Relaxed structures from a DFT study of gaseous GeH2(NCMe); name: (acetonitrile)dihydridogermanium

They can include metastable forms and fragments. An ion may have rearranged or come apart. Learned potentials proposed many of the starting structures.

The neutral form of GeH2(NCMe) (2 C, 1 Ge, 5 H and 1 N atoms, singlet), relaxed in ωB97X-D3(BJ):
9
pbc="F F F"
Ge 1.58 -2.253 0.699
H 1.769 -1.544 2.105
H 2.794 -1.465 0.048
C -1.349 1.218 -0.625
C -0.393 0.209 -0.187
N 0.361 -0.578 0.158
H -2.117 0.751 -1.243
H -0.831 1.983 -1.204
H -1.815 1.678 0.248

The cation of GeH2(NCMe) (2 C, 1 Ge, 5 H and 1 N atoms, charge +1, doublet), relaxed in ωB97X-D3(BJ):
9
pbc="F F F"
Ge 1.608 -1.956 0.732
H 1.668 -1.704 2.239
H 2.833 -1.628 -0.124
C -1.353 1.213 -0.63
C -0.378 0.242 -0.178
N 0.398 -0.52 0.181
H -2.098 0.708 -1.249
H -0.843 1.983 -1.213
H -1.835 1.663 0.241

The anion of GeH2(NCMe) (2 C, 1 Ge, 5 H and 1 N atoms, charge -1, doublet), relaxed in ωB97X-D3(BJ):
9
pbc="F F F"
Ge 0.051 2.763 1.065
H 0.1 1.432 1.986
H 1.218 2.184 0.103
C -0.156 -0.665 -0.261
C -0.373 -1.869 -1.061
N -0.543 -2.819 -1.686
H 0.786 -0.183 -0.52
H -0.949 0.065 -0.426
H -0.134 -0.907 0.8

The neutral form of GeH(NCMe) (2 C, 1 Ge, 4 H and 1 N atoms, doublet), relaxed in ωB97X-D3(BJ):
8
pbc="F F F"
Ge -2.145 0.428 2.278
H -3.108 -0.445 1.357
C 1.248 -0.031 -0.928
C 0.151 0.071 0.024
N -0.715 0.149 0.771
H 2.089 -0.551 -0.466
H 1.564 0.968 -1.233
H 0.917 -0.588 -1.805

The cation of GeH(NCMe) (2 C, 1 Ge, 4 H and 1 N atoms, charge +1, singlet), relaxed in ωB97X-D3(BJ):
8
pbc="F F F"
Ge -2.193 0.412 2.157
H -3.101 -0.529 1.277
C 1.264 -0.013 -0.887
C 0.147 0.083 0.03
N -0.741 0.155 0.751
H 2.072 -0.566 -0.401
H 1.607 0.994 -1.135
H 0.945 -0.535 -1.791

The anion of GeH(NCMe) (2 C, 1 Ge, 4 H and 1 N atoms, charge -1, triplet), relaxed in ωB97X-D3(BJ):
8
pbc="F F F"
Ge -1.309 0.418 2.453
H -2.035 0.635 3.878
C 0.33 -0.105 -0.634
C 1.017 -0.318 -1.907
N 1.558 -0.485 -2.908
H -0.731 -0.338 -0.72
H 0.421 0.931 -0.31
H 0.75 -0.738 0.147
